Relaxed crystal structures

ThRuSi3 (I4mm), relaxed in r2SCAN+rVV10:
{"group": "I4mm", "cell": {"a": 4.215, "c": 9.89}, "sites": [["Th", "2a", 0, 0, 0], ["Ru", "2a", 0, 0, 0.3403], ["Si", "2a", 0, 0, 0.5774], ["Si", "4b", 0, 0.5, 0.2326]]}

ThIrSi3 (I4mm), relaxed in r2SCAN+rVV10:
{"group": "I4mm", "cell": {"a": 4.258, "c": 9.696}, "sites": [["Th", "2a", 0, 0, 0], ["Ir", "2a", 0, 0, 0.344], ["Si", "2a", 0, 0, 0.5886], ["Si", "4b", 0, 0.5, 0.2345]]}

ThZr3Sb (I4/mmm), no spin, relaxed in r2SCAN+rVV10:
{"group": "I4/mmm", "cell": {"a": 4.405, "c": 26.418}, "sites": [["Zr", "2a", 0, 0, 0], ["Zr", "2b", 0, 0, 0.5], ["Zr", "8g", 0, 0.5, 0.0871], ["Sb", "4e", 0, 0, 0.1703], ["Th", "4e", 0, 0, 0.2964]]}

ThZr3Bi (I4/mmm), relaxed in r2SCAN+rVV10:
{"group": "I4/mmm", "cell": {"a": 4.441, "c": 26.741}, "sites": [["Zr", "2a", 0, 0, 0], ["Zr", "2b", 0, 0, 0.5], ["Zr", "8g", 0, 0.5, 0.0851], ["Bi", "4e", 0, 0, 0.1696], ["Th", "4e", 0, 0, 0.2959]]}

ThZr3Sb (Cmcm), relaxed in r2SCAN+rVV10:
{"group": "Cmcm", "cell": {"a": 4.428, "b": 53.011, "c": 4.437}, "sites": [["Zr", "4c", 0, 0.0218, 0.25], ["Zr", "4c", 0, 0.4784, 0.25], ["Zr", "4c", 0, 0.9348, 0.25], ["Zr", "4c", 0, 0.5655, 0.25], ["Zr", "4c", 0, 0.1087, 0.25], ["Zr", "4c", 0, 0.3915, 0.25], ["Sb", "4c", 0, 0.8495, 0.25], ["Th", "4c", 0, 0.6652, 0.25], ["Th", "4c", 0, 0.7861, 0.25], ["Sb", "4c", 0, 0.7252, 0.25]]}

ThHf3Sb (Cmcm), relaxed in r2SCAN+rVV10:
{"group": "Cmcm", "cell": {"a": 4.414, "b": 52.362, "c": 4.405}, "sites": [["Hf", "4c", 0, 0.0215, 0.25], ["Hf", "4c", 0, 0.4785, 0.25], ["Hf", "4c", 0, 0.9352, 0.25], ["Hf", "4c", 0, 0.5646, 0.25], ["Hf", "4c", 0, 0.1066, 0.25], ["Hf", "4c", 0, 0.3934, 0.25], ["Sb", "4c", 0, 0.8513, 0.25], ["Th", "4c", 0, 0.6642, 0.25], ["Th", "4c", 0, 0.7869, 0.25], ["Sb", "4c", 0, 0.7251, 0.25]]}

ThZr3Te (I4/mmm), relaxed in r2SCAN+rVV10:
{"group": "I4/mmm", "cell": {"a": 4.418, "c": 26.015}, "sites": [["Zr", "2a", 0, 0, 0], ["Zr", "2b", 0, 0, 0.5], ["Zr", "8g", 0, 0.5, 0.0886], ["Te", "4e", 0, 0, 0.1723], ["Th", "4e", 0, 0, 0.2981]]}

ThIrGe3 (Cmmm), relaxed in r2SCAN+rVV10:
{"group": "Cmmm", "cell": {"a": 22.29, "b": 4.261, "c": 4.208}, "sites": [["Th", "4h", 0.1681, 0, 0.5], ["Ir", "4g", 0.3875, 0, 0], ["Ge", "4g", 0.2798, 0, 0], ["Ge", "4g", 0.0547, 0, 0], ["Ge", "4h", 0.4453, 0, 0.5]]}

ThPt3Hg (I4/mmm), no spin, relaxed in r2SCAN+rVV10:
{"group": "I4/mmm", "cell": {"a": 4.176, "c": 22.358}, "sites": [["Hg", "2a", 0, 0, 0], ["Hg", "2b", 0, 0, 0.5], ["Pt", "8g", 0, 0.5, 0.0903], ["Pt", "4e", 0, 0, 0.176], ["Th", "4e", 0, 0, 0.3106]]}

CaThPt3 (Cmmm), no spin, relaxed in r2SCAN+rVV10:
{"group": "Cmmm", "cell": {"a": 24.887, "b": 4.171, "c": 4.112}, "sites": [["Pt", "2a", 0, 0, 0], ["Pt", "2c", 0.5, 0, 0.5], ["Th", "4h", 0.0925, 0, 0.5], ["Pt", "4g", 0.4234, 0, 0], ["Ca", "4g", 0.3075, 0, 0], ["Pt", "4h", 0.2127, 0, 0.5]]}

CaThPt3 (Cmmm), relaxed in r2SCAN+rVV10:
{"group": "Cmmm", "cell": {"a": 24.886, "b": 4.171, "c": 4.112}, "sites": [["Pt", "2a", 0, 0, 0], ["Pt", "2c", 0.5, 0, 0.5], ["Th", "4h", 0.0925, 0, 0.5], ["Pt", "4g", 0.4235, 0, 0], ["Ca", "4g", 0.3075, 0, 0], ["Pt", "4h", 0.2127, 0, 0.5]]}
